Relaxed crystal structures

Cs2TiF6 (P-3m1), relaxed in HSE06:
{"group": "P-3m1", "cell": {"a": 6.264, "c": 5.126}, "sites": [["Cs", "2d", "1/3", "2/3", 0.6991], ["Ti", "1a", 0, 0, 0], ["F", "6i", 0.1428, 0.8572, 0.205]]}

Cs2TiF6 (Fm-3m), relaxed in HSE06:
{"group": "Fm-3m", "cell": {"a": 9.191}, "sites": [["Cs", "8c", 0.25, 0.25, 0.25], ["Ti", "4a", 0, 0, 0], ["F", "24e", 0.2032, 0, 0]]}

BaTiF6 (Fm-3m), relaxed in HSE06:
{"group": "Fm-3m", "cell": {"a": 8.929}, "sites": [["Ba", "4b", 0.5, 0.5, 0.5], ["Ti", "4a", 0, 0, 0], ["F", "24e", 0.2091, 0, 0]]}

RaTiF6 (Fm-3m), relaxed in HSE06:
{"group": "Fm-3m", "cell": {"a": 9.089}, "sites": [["Ra", "4b", 0.5, 0.5, 0.5], ["Ti", "4a", 0, 0, 0], ["F", "24e", 0.2054, 0, 0]]}

Fr2TiF6 (P63mc), relaxed in HSE06:
{"group": "P6_3mc", "cell": {"a": 6.519, "c": 10.588}, "sites": [["Fr", "2b", "1/3", "2/3", 0.878], ["Fr", "2a", 0, 0, 0.6005], ["Ti", "2b", "1/3", "2/3", 0.2632], ["F", "6c", 0.1953, 0.8047, 0.3605], ["F", "6c", 0.4674, 0.5326, 0.159]]}

Fr2TiF6 (Fm-3m), relaxed in HSE06:
{"group": "Fm-3m", "cell": {"a": 9.374}, "sites": [["Fr", "8c", 0.25, 0.25, 0.25], ["Ti", "4a", 0, 0, 0], ["F", "24e", 0.1993, 0, 0]]}

Fr2TiF6 (R-3m), relaxed in HSE06:
{"group": "R-3m", "cell": {"a": 6.499, "c": 32.337}, "sites": [["Fr", "6c", 0, 0, 0.1238], ["Fr", "6c", 0, 0, 0.2855], ["Ti", "3a", 0, 0, 0], ["Ti", "3b", 0, 0, 0.5], ["F", "18h", 0.1375, 0.8625, 0.4673], ["F", "18h", 0.198, 0.802, 0.6333]]}
